Relaxed structures from a DFT study of a Si dangling bond (backed by two N and one O) near the interface of SiO2 on Si3N4

They can include metastable forms and reference structures, such as a clean host or a free molecule. Learned potentials proposed many of the starting structures, and made any amorphous part.

A periodic cell (H10N81O75Si97, charge -1), relaxed in r2SCAN:
263
Lattice="11.3 0 0 0 11.3 0 0.0291 0.0511 25.4063" pbc="T T T"
O 6.32 10.124 0.129
Si 9.657 2.428 0.194
Si 6.863 8.601 0.233
N 1.786 6.484 0.323
Si 3.226 9.739 0.295
O 9.026 5.89 0.359
N 10.712 7.888 0.427
O 10.334 10.618 0.423
O 11.096 3.126 0.789
O 4.998 5.914 0.758
N 4.183 8.362 0.81
N 1.673 9.291 0.84
Si 1.025 2.058 1.033
Si 6.101 4.779 1.082
N 3.799 11.15 1.062
N 8.476 2.917 1.335
Si 3.433 3.781 1.316
Si 5.545 10.936 1.262
Si 10.017 6.634 1.413
N 6.274 1.079 1.544
O 2.476 2.512 1.649
N 5.055 3.508 1.706
N 6.628 7.931 1.816
N 11.221 5.552 2.005
Si 1.546 6.144 1.95
Si 10.426 11.101 2.012
Si 7.848 1.442 2.116
N 0.451 0.988 2.226
N 2.719 4.957 2.319
N 7.148 5.228 2.386
Si 5.048 8.431 2.367
N 8.92 0.283 2.481
Si 1.324 9.207 2.549
Si 5.558 2.16 2.681
Si 8.085 3.813 2.754
N 5.228 10.07 2.779
Si 7.399 6.876 2.933
N 9.144 7.089 2.902
N 11.04 9.746 2.882
Si 3.781 11.042 2.857
N 1.535 7.554 3.058
H 10.33 9.05 3.078
N 7.085 2.538 3.386
Si 10.984 4.642 3.44
H 3.557 7.019 3.482
N 2.395 10.223 3.475
N 4.317 1.283 3.609
N 9.506 3.889 3.718
N 4.412 7.509 3.685
H 9.687 1.235 3.826
Si 0.635 1.749 3.838
N 0.883 3.468 3.752
Si 2.389 4.263 3.843
N 10.422 1.392 4.541
Si 9.656 6.713 4.544
N 11.175 6.029 4.642
N 6.824 7.33 4.57
N 2.432 5.689 4.73
Si 1.353 6.938 4.707
N 1.936 1.171 4.88
N 3.437 3.536 4.987
Si 3.518 1.871 5.072
Si 5.243 7.203 5.149
Si 1.884 10.743 5.062
H 7.412 2.451 5.174
N 8.471 5.539 5.161
Si 9.053 3.977 5.42
N 0.338 10.404 5.681
Si 10.29 0.323 5.793
N 9.252 7.789 5.848
Si 7.787 6.826 5.926
N 8.04 2.714 5.951
Si 3.31 4.991 5.955
N 4.866 5.671 6.034
N 1.86 7.712 6.207
N 3.076 10.158 6.21
H 10.916 4.911 6.316
N 8.929 10.688 6.288
H 5.56 10.688 6.406
N 5.07 8.282 6.549
N 10.225 4.227 6.61
N 4.168 1.543 6.673
Si 3.357 8.539 6.78
Si 9.292 9.087 6.893
Si 4.283 11.141 6.947
N 10.75 0.847 7.331
N 2.278 5.174 7.374
Si 5.792 5.274 7.439
N 7.002 6.558 7.411
Si 0.374 10.634 7.376
Si 7.468 2.493 7.535
N 6.061 3.547 7.664
Si 1.832 6.803 7.731
Si 7.988 10.902 7.749
Si 6.329 8.143 7.849
N 7.696 9.169 7.761
N 6.801 0.872 7.922
N 10.765 9.289 7.961
Si 4.673 2.55 8.077
N 1.645 0.202 8.158
Si 10.266 3.784 8.216
N 0.601 3.15 8.292
N 3.169 7.702 8.32
Si 0.546 1.487 8.42
N 8.929 2.718 8.503
Si 1.964 4.067 8.631
N 4.227 10.842 8.686
N 3.273 3.094 8.889
N 4.899 5.548 8.86
N 0.596 6.959 8.95
Si 5.669 0.373 9.229
N 8.88 11.176 9.198
Si 0.246 8.611 9.304
Si 4.293 7.025 9.439
Si 2.613 10.962 9.438
N 5.615 8.155 9.47
Si 9.409 1.475 9.591
N 10.228 4.858 9.563
H 5.27 4.989 9.62
N 5.101 1.858 9.711
N 1.706 9.547 9.884
N 11.094 1.27 9.984
H 9.35 4.883 10.06
N 1.708 4.83 10.172
Si 0.246 5.74 10.196
N 6.466 10.659 10.311
Si 3.576 2.299 10.418
N 2.426 0.991 10.683
Si 8.053 11.191 10.681
Si 5.864 9.148 10.844
N 10.905 8.694 10.899
N 8.442 1.591 10.994
N 3.857 6.505 11.04
H 8.792 7.061 11.048
Si 0.66 0.866 11.379
Si 2.925 5.027 11.353
Si 1.175 9.218 11.475
N 3.678 3.484 11.718
N 11.162 6.252 11.839
Si 9.975 7.548 11.771
O 7.033 8.748 11.942
N 4.462 9.19 11.921
N 8.703 10.762 12.242
Si 3.76 7.649 12.321
N 0.948 10.682 12.292
N 2.032 8.018 12.418
Si 9.084 1.175 12.501
N 10.785 1.6 12.611
O 2.23 5.416 12.788
O 5.623 4.752 12.934
Si 1.146 6.613 12.938
Si 7.432 9.949 13.008
N 6.085 11.077 13.049
Si 4.539 3.551 13.255
N 9.625 8.172 13.331
Si 4.605 10.259 13.324
H 10.186 8.999 13.515
O 3.259 11.144 13.548
O 5.422 2.26 13.61
O 8.052 1.637 13.699
N 4.662 7.062 13.759
Si 1.696 10.754 13.816
Si 6.02 5.977 13.916
O 7.47 6.766 13.903
Si 6.514 1.154 13.975
Si 0.123 1.897 14.141
O 1.225 3.071 14.173
O 0.83 6.877 14.523
Si 8.425 7.958 14.532
O 0.903 0.565 14.648
O 3.618 3.761 14.625
O 1.517 9.429 14.694
N 7.573 9.454 14.66
N 4.845 9.556 14.909
O 10.283 2.232 15.218
O 6.21 5.173 15.327
Si 4.517 7.926 15.251
Si 2.261 3.294 15.414
O 6.39 0.539 15.491
Si 1.526 8.017 15.464
Si 6.285 10.197 15.644
O 3.048 7.626 15.838
O 9.127 7.78 15.977
O 2.44 1.875 16.241
O 5.633 7.409 16.34
O 1.522 4.359 16.448
Si 6.338 5.98 16.72
Si 10.253 2.009 16.813
O 10.5 5.789 16.832
O 0.811 8.236 16.889
O 8.758 1.558 17.151
O 0.093 0.969 17.268
O 7.829 6.117 17.348
Si 9.312 6.801 17.25
O 6.161 9.958 17.255
Si 1.7 0.898 17.367
Si 0.219 4.672 17.411
O 1.973 10.573 17.476
O 10.591 3.37 17.585
O 5.476 5.132 17.749
Si 1.221 9.253 18.102
O 4.692 2.788 18.369
Si 7.983 1.788 18.543
O 7.288 3.255 18.584
Si 5.84 10.771 18.629
O 6.837 0.709 18.701
O 2.267 1.575 18.729
Si 5.809 3.908 18.737
O 9.688 7.512 18.673
O 11.103 9.709 18.747
O 4.381 0.161 18.766
O 0.624 5.126 18.892
Si 3.832 1.646 19.136
O 2.104 8.399 19.187
Si 9.991 8.853 19.566
O 9.065 1.483 19.693
O 8.565 9.578 19.768
O 6.042 9.845 19.947
O 5.741 4.611 20.182
O 3.83 6.545 20.191
Si 0.748 4.982 20.501
Si 2.513 7.47 20.478
O 3.928 2.116 20.675
O 1.848 3.815 20.718
O 1.316 6.452 20.936
Si 7.384 9.844 20.868
Si 4.835 5.608 21.081
O 10.604 8.761 21.077
Si 8.983 1 21.241
O 10.649 4.564 21.265
Si 3.131 3.241 21.524
O 7.681 11.331 21.492
O 10.259 0.08 21.596
O 2.903 8.457 21.709
O 5.789 6.55 21.95
O 8.953 2.437 21.994
O 3.995 4.54 21.971
O 7.288 8.706 22.014
Si 10.858 9.985 22.158
O 1.147 10.273 22.339
Si 10.052 3.554 22.437
O 2.663 2.448 22.823
O 11.304 2.674 22.921
Si 6.8 7.401 22.878
Si 2.201 9.206 22.954
O 8.067 6.459 23.268
O 10.172 9.53 23.536
Si 1.393 2.909 23.689
O 9.358 4.343 23.687
O 1.434 4.602 23.723
O 1.271 8.15 23.765
O 3.658 6.529 23.985
O 3.243 9.819 24.042
Si 8.33 5.362 24.445
N 6.081 7.777 24.376
Si 2.515 5.492 24.57
O 1.454 1.823 24.891
O 6.952 4.704 25.039
Si 4.677 7.161 25.123
Si 9.923 9.298 25.121
O 3.321 4.22 25.175
O 8.42 8.785 25.246
Si 1.062 8.007 25.364

A periodic cell (H10N81O75Si97, net moment 1 μB), relaxed in r2SCAN:
263
Lattice="11.3 0 0 0 11.3 0 0.0291 0.0511 25.4063" pbc="T T T"
O 6.3 10.149 0.128
Si 6.87 8.629 0.234
N 1.794 6.473 0.335
Si 3.213 9.738 0.3
O 10.515 10.59 0.296
O 8.997 5.905 0.367
N 10.717 7.867 0.417
Si 9.655 2.285 0.653
O 4.987 5.934 0.792
N 4.186 8.373 0.806
O 11.11 2.985 0.949
N 1.674 9.271 0.866
Si 1.166 2.026 1.059
Si 6.121 4.813 1.085
N 3.775 11.155 1.08
N 8.313 3.114 1.28
Si 3.482 3.836 1.324
Si 5.51 10.923 1.271
Si 10.009 6.624 1.405
N 6.268 1.053 1.599
O 2.571 2.539 1.678
N 5.091 3.525 1.726
N 9.264 0.872 1.792
N 6.63 7.973 1.823
Si 10.625 11.133 1.857
Si 7.782 1.608 2.046
N 11.205 5.517 1.999
Si 1.527 6.138 1.958
N 0.677 0.889 2.208
N 2.715 4.968 2.333
N 7.11 5.294 2.43
Si 5.032 8.424 2.367
Si 1.304 9.197 2.565
Si 5.525 2.164 2.719
Si 8.041 3.906 2.797
N 10.981 9.779 2.837
N 5.209 10.065 2.791
Si 7.396 6.937 2.95
N 9.152 7.118 2.897
H 10.266 9.064 2.934
Si 3.759 11.026 2.878
N 1.478 7.548 3.071
N 7.087 2.552 3.397
Si 10.983 4.62 3.449
H 3.623 6.898 3.465
N 2.385 10.187 3.502
N 4.313 1.27 3.63
N 0.88 3.428 3.74
N 9.495 3.85 3.731
N 4.407 7.493 3.684
Si 0.706 1.697 3.825
Si 2.385 4.246 3.848
H 9.717 1.858 4.081
N 10.46 1.277 4.438
Si 9.66 6.723 4.534
N 11.164 5.998 4.639
N 6.828 7.386 4.582
N 2.419 5.672 4.732
Si 1.344 6.923 4.721
N 1.959 1.141 4.899
N 3.437 3.525 4.991
Si 3.526 1.862 5.103
N 8.441 5.553 5.114
Si 1.894 10.713 5.09
H 7.416 2.453 5.202
Si 5.244 7.212 5.156
Si 9.032 4.017 5.452
N 0.327 10.403 5.663
Si 10.28 0.304 5.773
Si 7.788 6.844 5.924
N 9.269 7.777 5.85
N 8.067 2.704 5.957
Si 3.311 4.988 5.96
N 4.871 5.666 6.02
N 1.851 7.7 6.212
N 3.074 10.14 6.231
N 8.918 10.678 6.273
H 10.86 4.988 6.364
H 5.556 10.675 6.405
N 10.18 4.291 6.648
N 5.065 8.275 6.557
N 4.176 1.532 6.683
Si 3.354 8.521 6.796
Si 9.295 9.081 6.897
Si 4.286 11.127 6.962
N 10.741 0.85 7.304
N 2.28 5.166 7.373
Si 5.795 5.268 7.434
N 7.007 6.551 7.402
Si 0.363 10.636 7.37
Si 7.471 2.483 7.548
N 6.065 3.539 7.648
Si 1.825 6.791 7.741
N 7.698 9.158 7.752
Si 7.984 10.894 7.751
N 6.799 0.865 7.917
Si 6.33 8.133 7.858
N 10.763 9.286 7.951
N 1.635 0.202 8.147
Si 4.676 2.547 8.088
Si 10.255 3.79 8.242
N 0.589 3.153 8.272
N 3.165 7.686 8.325
Si 0.533 1.489 8.408
N 8.929 2.71 8.506
Si 1.959 4.059 8.633
N 4.221 10.837 8.692
N 3.268 3.085 8.885
N 4.904 5.539 8.851
N 0.581 6.948 8.944
Si 5.666 0.367 9.237
N 8.882 11.168 9.193
Si 0.239 8.604 9.303
Si 4.296 7.012 9.444
Si 2.6 10.961 9.435
N 5.616 8.144 9.469
Si 9.405 1.467 9.598
N 10.22 4.851 9.589
H 5.274 4.979 9.611
N 5.101 1.856 9.711
N 1.696 9.542 9.873
N 11.09 1.268 9.974
H 9.363 4.838 10.122
N 1.705 4.825 10.168
Si 0.243 5.735 10.207
N 6.47 10.646 10.301
Si 3.571 2.292 10.422
N 2.419 0.987 10.673
Si 8.055 11.178 10.682
Si 5.864 9.139 10.847
N 10.899 8.687 10.893
N 8.436 1.58 10.992
N 3.858 6.494 11.038
H 8.79 7.05 11.045
Si 0.652 0.861 11.378
Si 2.923 5.019 11.356
Si 1.171 9.212 11.471
N 3.671 3.475 11.716
N 11.16 6.25 11.842
Si 9.969 7.542 11.771
O 7.037 8.741 11.936
N 4.461 9.182 11.914
N 8.705 10.754 12.239
Si 3.759 7.642 12.32
N 0.945 10.676 12.283
N 2.03 8.011 12.406
Si 9.082 1.169 12.503
N 10.783 1.598 12.603
O 2.226 5.41 12.785
O 5.612 4.745 12.929
Si 1.145 6.609 12.939
Si 7.433 9.94 13.008
N 6.086 11.069 13.039
Si 4.534 3.542 13.258
N 9.618 8.165 13.327
Si 4.606 10.253 13.319
H 10.185 8.986 13.522
O 3.258 11.137 13.533
O 5.416 2.249 13.603
O 8.048 1.632 13.693
N 4.656 7.057 13.754
Si 1.696 10.748 13.81
Si 6.012 5.968 13.913
O 7.463 6.755 13.898
Si 6.51 1.147 13.97
Si 0.118 1.893 14.14
O 1.212 3.074 14.182
O 0.83 6.873 14.521
Si 8.418 7.947 14.527
O 0.905 0.562 14.637
O 3.61 3.752 14.624
O 1.518 9.422 14.686
N 7.569 9.445 14.657
N 4.844 9.552 14.903
O 10.27 2.21 15.211
Si 4.516 7.921 15.247
O 6.195 5.163 15.323
Si 2.255 3.288 15.42
O 6.388 0.532 15.484
Si 1.527 8.013 15.462
Si 6.284 10.19 15.64
O 3.048 7.622 15.837
O 9.123 7.769 15.969
O 2.435 1.866 16.239
O 5.636 7.405 16.331
O 1.525 4.352 16.461
Si 6.332 5.973 16.714
Si 10.246 1.995 16.807
O 10.5 5.778 16.821
O 0.811 8.228 16.886
O 8.752 1.546 17.154
Si 9.307 6.784 17.235
O 0.088 0.958 17.262
O 7.826 6.099 17.334
O 6.161 9.953 17.251
Si 1.695 0.89 17.365
Si 0.211 4.661 17.41
O 1.973 10.566 17.475
O 10.585 3.357 17.576
O 5.468 5.137 17.753
Si 1.215 9.249 18.096
O 4.684 2.789 18.361
Si 7.974 1.787 18.541
O 7.278 3.252 18.58
Si 5.835 10.766 18.622
O 6.836 0.701 18.71
O 2.262 1.569 18.728
Si 5.8 3.908 18.732
O 9.678 7.499 18.657
O 11.09 9.708 18.725
O 4.378 0.157 18.756
O 0.591 5.117 18.901
Si 3.829 1.641 19.124
O 2.087 8.394 19.194
Si 9.983 8.842 19.536
O 9.054 1.497 19.701
O 8.562 9.569 19.765
O 6.033 9.834 19.939
O 5.732 4.605 20.183
O 3.832 6.552 20.205
Si 0.736 4.97 20.504
Si 2.503 7.464 20.479
O 3.93 2.11 20.667
O 1.839 3.804 20.712
O 1.315 6.436 20.944
Si 7.375 9.834 20.854
O 10.617 8.738 21.04
Si 4.833 5.603 21.084
Si 8.971 0.985 21.234
O 10.656 4.533 21.298
Si 3.13 3.236 21.505
O 7.671 11.318 21.491
O 10.247 0.059 21.589
O 2.889 8.454 21.715
O 8.953 2.399 22.031
O 3.983 4.538 21.972
O 5.791 6.527 21.976
O 7.279 8.7 22.008
Si 10.844 9.955 22.122
O 1.122 10.264 22.356
Si 10.035 3.536 22.465
O 2.649 2.444 22.803
Si 6.811 7.395 22.872
O 11.268 2.659 23.015
Si 2.191 9.206 22.954
O 8.093 6.477 23.275
O 10.125 9.454 23.476
Si 1.4 2.925 23.677
O 9.322 4.311 23.704
O 1.445 4.608 23.738
O 1.274 8.146 23.78
O 3.672 6.544 23.995
O 3.222 9.83 24.053
Si 8.326 5.358 24.439
N 6.11 7.785 24.388
Si 2.534 5.5 24.569
O 1.508 1.872 24.908
O 6.909 4.771 25.019
Si 4.697 7.171 25.126
Si 9.961 9.269 25.069
O 3.351 4.236 25.179
O 8.442 8.891 25.342
Si 1.073 7.992 25.372

A periodic cell (H10N81O75Si97, net moment 1 μB), relaxed in r2SCAN:
263
Lattice="11.3 0 0 0 11.3 0 0.0291 0.0511 25.4063" pbc="T T T"
O 6.281 10.22 0.101
Si 6.805 8.681 0.182
N 1.749 6.56 0.328
Si 3.162 9.789 0.29
O 9.005 5.918 0.358
N 10.663 7.961 0.426
O 10.201 10.7 0.443
O 4.92 5.989 0.734
N 4.134 8.423 0.79
N 1.61 9.35 0.871
Si 6.054 4.884 1.045
Si 1.132 2.081 1.096
O 11.111 3.102 1.056
N 3.737 11.203 1.059
Si 5.472 10.976 1.246
Si 3.43 3.904 1.303
N 8.277 3.227 1.367
Si 9.994 6.675 1.384
N 6.218 1.122 1.571
O 2.551 2.585 1.663
N 5.041 3.582 1.676
N 6.603 8.05 1.782
Si 9.791 2.738 1.873
Si 7.684 1.723 2.034
N 11.213 5.607 2.001
Si 1.534 6.229 1.961
Si 10.549 11.214 1.96
N 9.264 1.076 2.178
N 0.601 0.984 2.273
N 2.695 5.041 2.329
Si 4.998 8.466 2.344
N 6.999 5.411 2.4
Si 1.28 9.242 2.593
Si 5.434 2.233 2.706
N 5.185 10.105 2.757
Si 7.865 4.06 2.9
Si 7.365 7.029 2.914
N 9.132 7.165 2.865
N 10.954 9.834 2.882
Si 3.731 11.055 2.858
H 10.243 9.113 2.953
N 1.498 7.594 3.108
N 6.965 2.651 3.418
N 9.577 3.782 3.486
Si 11.07 4.717 3.461
H 3.681 6.877 3.453
N 2.361 10.242 3.498
N 4.279 1.271 3.584
N 4.425 7.524 3.671
N 0.914 3.488 3.768
Si 0.73 1.76 3.928
Si 2.446 4.304 3.86
H 9.706 1.444 3.997
Si 9.679 6.742 4.476
N 10.503 1.39 4.611
N 11.186 6.028 4.634
N 6.858 7.355 4.566
N 2.48 5.653 4.83
Si 1.423 6.919 4.771
N 1.97 1.162 4.944
N 3.54 3.51 4.856
N 8.466 5.422 4.928
Si 3.552 1.866 5.079
Si 1.916 10.725 5.124
H 7.421 2.409 5.198
Si 5.258 7.197 5.152
Si 9.094 3.914 5.441
N 0.362 10.381 5.697
Si 10.32 0.269 5.835
N 8.108 2.634 5.925
Si 7.803 6.711 5.864
N 9.269 7.674 5.851
N 4.929 5.658 5.973
Si 3.413 4.833 6.077
N 1.857 7.729 6.243
N 3.118 10.136 6.218
N 8.953 10.62 6.263
H 10.784 5.084 6.405
H 5.583 10.662 6.396
N 4.204 1.53 6.635
N 5.094 8.256 6.553
N 10.138 4.347 6.666
Si 3.384 8.518 6.813
Si 9.306 9.015 6.894
Si 4.322 11.138 6.954
N 10.749 0.799 7.362
N 2.232 5.181 7.406
Si 5.814 5.223 7.397
N 7.054 6.493 7.359
Si 0.388 10.594 7.412
Si 7.499 2.448 7.545
N 6.155 3.533 7.63
N 7.734 9.113 7.748
Si 1.833 6.794 7.767
Si 6.37 8.085 7.838
Si 8.013 10.853 7.758
N 6.844 0.833 7.889
Si 4.591 2.713 7.956
N 10.772 9.238 7.953
N 1.663 0.187 8.149
N 0.567 3.142 8.254
Si 10.253 3.781 8.258
N 3.189 7.684 8.337
Si 0.564 1.476 8.424
N 8.964 2.671 8.487
Si 1.924 4.068 8.652
N 4.245 10.85 8.68
N 4.945 5.525 8.833
N 3.196 3.056 8.907
N 0.595 6.951 8.981
Si 5.677 0.427 9.207
N 8.906 11.13 9.201
Si 0.244 8.595 9.329
Si 4.327 6.99 9.437
Si 2.633 10.956 9.443
N 5.654 8.121 9.453
Si 9.441 1.43 9.587
N 5.113 1.923 9.638
N 10.211 4.856 9.589
H 5.33 4.968 9.591
N 1.703 9.544 9.88
N 11.124 1.253 9.984
H 9.336 4.875 10.094
N 1.674 4.803 10.204
Si 0.235 5.735 10.229
N 6.461 10.676 10.284
Si 3.599 2.286 10.403
N 2.455 0.961 10.689
Si 8.054 11.176 10.678
Si 5.873 9.153 10.816
N 10.905 8.694 10.916
N 8.463 1.574 10.975
N 3.865 6.477 11.028
H 8.796 7.061 11.062
Si 0.686 0.852 11.386
Si 2.92 5.003 11.36
Si 1.185 9.212 11.482
N 3.676 3.466 11.719
Si 9.973 7.55 11.792
N 11.157 6.253 11.863
O 7.043 8.754 11.914
N 4.469 9.177 11.893
N 8.707 10.755 12.237
Si 3.771 7.634 12.305
N 0.955 10.672 12.299
N 2.043 8.007 12.412
Si 9.095 1.167 12.492
N 10.798 1.592 12.603
O 2.237 5.411 12.795
O 5.621 4.741 12.939
Si 1.155 6.608 12.947
Si 7.434 9.942 13
N 6.088 11.071 13.032
Si 4.535 3.54 13.255
N 9.62 8.173 13.348
Si 4.607 10.252 13.299
H 10.18 8.999 13.538
O 3.266 11.142 13.531
O 5.418 2.25 13.605
O 8.053 1.636 13.677
N 4.661 7.056 13.751
Si 1.708 10.753 13.819
Si 6.016 5.967 13.918
O 7.465 6.758 13.906
Si 6.516 1.149 13.958
Si 0.126 1.895 14.137
O 1.214 3.081 14.181
O 0.835 6.878 14.528
Si 8.412 7.954 14.538
O 0.918 0.57 14.647
O 3.615 3.751 14.629
O 1.529 9.429 14.698
N 7.561 9.45 14.654
N 4.837 9.552 14.888
O 10.273 2.218 15.203
Si 4.514 7.925 15.239
O 6.198 5.17 15.335
Si 2.254 3.301 15.418
O 6.39 0.537 15.475
Si 1.532 8.018 15.468
Si 6.271 10.197 15.627
O 3.052 7.623 15.844
O 9.099 7.784 15.992
O 2.418 1.888 16.261
O 5.635 7.418 16.33
O 1.519 4.375 16.45
Si 6.321 5.985 16.722
Si 10.234 2.012 16.797
O 10.485 5.796 16.834
O 0.808 8.238 16.891
O 8.73 1.581 17.13
O 6.122 9.969 17.241
O 0.061 0.963 17.266
Si 9.29 6.796 17.255
Si 1.67 0.906 17.372
Si 0.207 4.676 17.401
O 7.81 6.109 17.362
O 1.954 10.583 17.485
O 10.584 3.37 17.568
O 5.44 5.157 17.758
Si 1.204 9.26 18.099
O 4.637 2.813 18.398
Si 7.944 1.809 18.512
O 7.241 3.269 18.565
Si 5.804 10.788 18.607
O 6.811 0.717 18.685
O 2.221 1.58 18.747
Si 5.766 3.926 18.735
O 9.667 7.506 18.684
O 4.35 0.181 18.771
O 11.085 9.709 18.751
O 0.599 5.126 18.893
Si 3.785 1.656 19.15
O 2.08 8.409 19.197
Si 9.963 8.857 19.554
O 9.025 1.522 19.673
O 8.54 9.591 19.748
O 6.008 9.855 19.926
O 5.709 4.614 20.191
O 3.801 6.555 20.214
Si 0.706 4.992 20.496
Si 2.48 7.477 20.479
O 3.869 2.109 20.703
O 1.799 3.824 20.746
Si 7.352 9.858 20.833
O 1.279 6.46 20.943
Si 4.806 5.609 21.088
O 10.558 8.784 21.084
Si 8.936 1.021 21.206
O 10.61 4.566 21.268
Si 3.088 3.252 21.535
O 7.65 11.339 21.474
O 10.229 0.121 21.569
O 2.864 8.467 21.719
O 8.896 2.436 22
O 3.958 4.548 21.986
O 5.766 6.539 21.973
O 7.255 8.725 21.991
Si 10.827 10.03 22.122
O 1.116 10.316 22.311
Si 9.98 3.572 22.432
O 2.596 2.498 22.858
Si 6.773 7.428 22.858
Si 2.157 9.246 22.933
O 11.21 2.69 22.984
O 8.052 6.529 23.299
O 10.164 9.624 23.539
Si 1.314 2.982 23.683
O 9.273 4.347 23.665
O 1.345 4.667 23.747
O 1.216 8.213 23.77
O 3.589 6.598 23.959
O 3.174 9.872 24.046
N 6.025 7.848 24.345
Si 8.309 5.385 24.433
Si 2.449 5.566 24.552
O 1.364 1.941 24.933
O 6.888 4.807 25.019
Si 4.619 7.232 25.08
Si 9.874 9.352 25.096
O 3.262 4.3 25.164
O 8.368 8.868 25.217
Si 1.015 8.073 25.363
